Relaxed surfaces of Ba4ZnO5 (Imm2)

Miller indices refer to the conventional cell with roughly a = 4.1 Å, b = 24.3 Å, c = 3.9 Å. A slab's termination, or an adsorbate's site, needn't be the most stable one. Unless it was free, the lattice is the bulk crystal's, which may come from another functional.

A (010) slab (4 Ba, 5 O and 1 Zn atoms), relaxed in r2SCAN with the first 4 atoms held:
10
Lattice="3.8577 0 0 0 4.0817 0 0 0 25.2427" pbc="T T F"
O 0.213 0 11.894
Ba 1.929 2.041 11.877
Ba 0.033 0 14.61
O 2.051 2.041 14.64
Ba 2.08 2.041 7.859
O 0.475 0 7.989
Zn 0.07 0 9.907
O 3.518 2.041 9.877
O 0.189 0 17.172
Ba 1.991 2.041 17.285

A (010) slab (4 Ba, 5 O and 1 Zn atoms), relaxed in r2SCAN:
10
Lattice="3.8577 0 0 0 4.0817 0 0 0 25.2866" pbc="T T F"
Ba 1.967 2.041 7.982
O 0.116 0 8.092
O 2.025 2.041 10.59
Ba 0.023 0 10.683
O 1.877 0 12.643
Zn 1.955 2.041 12.643
Ba 0.023 0 14.604
O 2.025 2.041 14.697
O 0.116 0 17.195
Ba 1.967 2.041 17.304

A (101) slab (32 Ba, 40 O and 8 Zn atoms), relaxed in r2SCAN with the first 38 atoms held:
80
Lattice="11.2325 0 0 -2.8081 12.1579 0 0 0 27.0146" pbc="T T F"
Zn 2.954 0 12.288
Zn 8.57 0 12.288
Ba 0.158 1.98 12.275
Ba 5.774 1.98 12.275
Ba 2.944 4.712 12.299
Ba 8.56 4.712 12.299
Ba 0.136 7.446 12.299
Ba 5.752 7.446 12.299
Ba 2.966 10.178 12.275
Ba 8.583 10.178 12.275
O 2.82 1.997 12.43
O 8.436 1.997 12.43
O 0.075 4.743 12.364
O 5.691 4.743 12.364
O 2.883 7.415 12.364
O 8.499 7.415 12.364
O 0.012 10.161 12.43
O 5.628 10.161 12.43
O 4.61 0 13.507
O 10.226 0 13.507
Zn 0.304 0 15.092
Zn 5.92 0 15.092
Ba 3.125 1.98 15.079
Ba 8.741 1.98 15.079
Ba 0.294 4.712 15.103
Ba 5.91 4.712 15.103
Ba 3.102 7.446 15.103
Ba 8.718 7.446 15.103
Ba 0.317 10.178 15.079
Ba 5.933 10.178 15.079
O 0.17 1.997 15.234
O 5.786 1.997 15.234
O 3.041 4.743 15.167
O 8.657 4.743 15.167
O 0.233 7.415 15.167
O 5.849 7.415 15.167
O 2.978 10.161 15.234
O 8.595 10.161 15.234
O 1.237 12.121 8.56
O 10.78 1.817 9.55
Ba 3.006 2.001 9.481
Ba 8.17 2.144 9.483
Ba 5.563 10.043 9.473
Ba 0.004 10.187 9.454
O 8.144 10.329 9.498
Zn 2.806 11.85 9.453
Zn 0.016 0.02 9.623
Ba 0.057 4.674 9.601
Ba 5.613 4.881 9.565
Ba 2.781 7.369 9.566
Ba 8.522 7.401 9.602
O 2.659 4.751 9.706
O 8.381 4.83 9.699
O -0.08 7.279 9.694
O 5.631 7.567 9.722
O 2.741 9.847 9.7
O 5.546 2.492 9.771
O 4.376 12.153 10.517
O 1.634 0.01 10.743
O 1.915 0.009 16.252
O 4.655 12.135 16.538
O 8.725 2.306 17.745
O 5.78 4.569 17.678
O 0.365 4.845 17.709
O 3.116 7.38 17.702
O 8.829 7.393 17.694
O 6.015 9.674 17.669
Zn 8.893 0.331 17.795
Ba 3.124 4.783 17.847
Ba 0.35 7.5 17.839
Zn 0.392 12.103 17.782
Ba 0.513 2.026 17.885
Ba 6.047 2.105 17.888
Ba 8.903 4.77 17.882
Ba 6.046 7.281 17.863
Ba 3.448 10.037 17.859
Ba 8.646 10.102 17.897
O 0.723 10.292 17.927
O 3.391 1.785 17.997
O 10.507 0.077 18.616

A (121) slab (32 Ba, 40 O and 8 Zn atoms), relaxed in r2SCAN with the first 30 atoms held:
80
Lattice="11.2325 0 0 -0.1583 12.477 0 0 0 26.7278" pbc="T T F"
Ba -0.023 4.587 11.701
Ba 5.594 4.587 11.701
O 2.724 4.602 11.771
O 8.341 4.602 11.771
O 1.485 12.2 11.82
O 7.102 12.2 11.82
Ba 2.786 7.25 12.315
Ba 8.402 7.25 12.315
O -0.084 7.205 12.371
O 5.533 7.205 12.371
Ba 0 9.918 12.906
Ba 5.616 9.918 12.906
O 2.662 9.866 13.053
O 8.278 9.866 13.053
Zn 2.796 11.844 13.364
Zn 8.412 11.844 13.364
Ba 0.158 1.299 13.796
Ba 5.774 1.299 13.796
O 2.82 1.281 13.951
O 8.436 1.281 13.951
Ba 2.944 3.957 14.433
Ba 8.56 3.957 14.433
O 0.075 3.972 14.503
O 5.691 3.972 14.503
O 4.452 11.57 14.552
O 10.068 11.57 14.552
Ba 0.136 6.62 15.047
Ba 5.752 6.62 15.047
O 2.883 6.575 15.103
O 8.499 6.575 15.103
O 1.991 3.007 7.679
Zn 2.667 1.434 7.963
Ba 10.65 2.475 8.396
Ba 5.727 2.74 8.354
O 8.051 3.004 8.614
O 3.476 0.145 8.78
Ba 2.571 5.221 9.001
Ba 8.406 5.418 9.069
O 5.31 5.142 9.195
O 10.979 5.253 9.214
O 9.748 0.286 9.498
O 2.59 7.754 9.743
Ba 5.463 7.848 9.671
Ba -0.046 7.857 9.691
O 8.046 7.917 9.822
Ba 2.587 10.522 10.068
Ba 8.367 10.58 10.103
O 11.011 10.314 10.358
O 5.219 10.538 10.367
Zn -0.105 12.396 10.56
Zn 5.503 12.371 10.639
O 5.463 1.772 10.77
O 0.134 2.097 10.899
Ba 8.433 1.906 11.053
Ba 2.728 1.913 11.184
Ba 8.736 9.335 15.549
Ba 2.977 9.33 15.678
O 0.008 9.032 15.792
Zn 5.685 11.364 16.099
O 5.953 9.531 16.193
Zn -0.02 11.463 16.276
O 0.253 1.025 16.37
O 6.067 0.675 16.524
Ba 2.965 0.723 16.585
Ba 8.76 0.823 16.604
O 3.09 3.323 16.951
O 8.611 3.451 17.016
Ba 0.162 3.413 17.112
Ba 5.789 3.409 17.137
O 1.68 11.003 17.052
O 5.777 6.008 17.554
O 0.141 6.057 17.613
Ba 2.813 5.858 17.708
O 9.598 11.118 17.701
Ba 8.708 6.008 17.753
O 3.079 8.28 18.151
Ba 0.691 8.973 18.254
Ba 5.55 8.345 18.519
Zn 8.804 9.881 18.648
O 8.156 8.326 19.051

A (141) slab (40 Ba, 50 O and 10 Zn atoms), relaxed in r2SCAN with the first 38 atoms held:
100
Lattice="11.2325 0 0 2.4915 13.3887 0 0 0 28.5297" pbc="T T F"
Ba 2.65 10.417 12.151
Ba 8.266 10.417 12.151
O 5.311 10.336 12.284
O 10.928 10.336 12.284
Ba 5.594 4.269 12.429
Ba 11.21 4.269 12.429
O 2.724 4.27 12.501
O 8.341 4.27 12.501
Zn 5.446 12.209 12.992
Zn 11.062 12.209 12.992
O 5.533 6.696 13.62
O 11.149 6.696 13.62
Ba 2.786 6.751 13.574
Ba 8.402 6.751 13.574
Ba 0.158 0.623 13.809
Ba 5.774 0.623 13.809
O 2.82 0.574 13.957
O 8.436 0.574 13.957
O 7.102 11.699 14.099
O 12.718 11.699 14.099
Ba 5.616 9.243 14.697
Ba 11.232 9.243 14.697
O 2.662 9.162 14.83
O 8.278 9.162 14.83
Ba 2.944 3.095 14.975
O 5.691 3.096 15.047
Ba 8.56 3.095 14.975
O 11.307 3.096 15.047
Zn 2.796 11.035 15.538
Zn 8.412 11.035 15.538
Ba 5.752 5.577 16.12
Ba 11.368 5.577 16.12
O 2.883 5.522 16.166
O 8.499 5.522 16.166
Ba 5.616 12.838 16.355
Ba 11.232 12.838 16.355
O 2.662 12.789 16.503
O 8.278 12.789 16.503
O 1.852 3.66 7.906
Zn 2.539 2.081 8.097
Ba 2.725 8.918 8.467
Ba 8.063 9.338 8.597
Ba 5.672 3.028 8.727
Ba 10.609 2.978 8.703
O 3.318 0.726 8.842
O 5.246 9.191 8.797
O 10.516 9.25 8.824
O 8.014 3.266 9.067
O 9.834 0.504 9.445
Ba 5.101 11.635 9.5
O 2.436 10.913 9.608
Ba 11.137 11.572 9.579
O 7.799 11.614 9.73
Ba 2.527 5.271 9.94
O 5.199 5.081 10.045
O 10.86 5.285 10.086
Ba 8.335 5.514 10.073
Zn 0.069 0.207 10.492
Zn 8.172 13.27 10.461
O 2.585 7.706 10.783
Ba 5.391 7.864 10.935
Ba 11.066 7.937 10.866
O 8.076 8.017 10.915
O 5.496 1.685 10.997
O 11.468 2.103 11.132
Ba 8.378 1.761 11.226
Ba 2.798 1.736 11.401
O 3.9 12.842 11.611
O 9.72 12.839 11.616
O 4.434 10.5 16.579
O 10.054 10.466 16.665
Ba 8.598 8.126 17.21
Ba 2.986 8.079 17.292
O 11.091 7.839 17.446
O 5.773 8.129 17.621
O 3.068 1.734 17.741
Ba 11.477 1.932 17.687
Ba 5.913 1.976 17.768
O 8.691 1.955 17.821
Zn 5.651 9.935 18.099
Zn 11.337 9.942 18.089
Ba 2.939 4.326 18.532
O 11.592 4.561 18.47
O 6.014 4.694 18.53
Ba 8.784 4.507 18.675
Ba 2.845 11.614 18.93
O 5.757 11.586 18.93
O 11.256 11.893 18.904
O 12.893 9.373 18.976
Ba 8.572 11.633 18.986
O 3.238 6.544 19.53
O 7.921 9.208 19.72
O 0.141 0.566 19.814
O 5.646 0.575 19.811
Ba 11.9 6.984 19.781
Ba 5.584 6.767 19.852
Ba 3.174 0.475 20.017
Ba 8.881 0.612 20.08
Zn 8.686 7.834 20.447
O 9.374 6.249 20.568
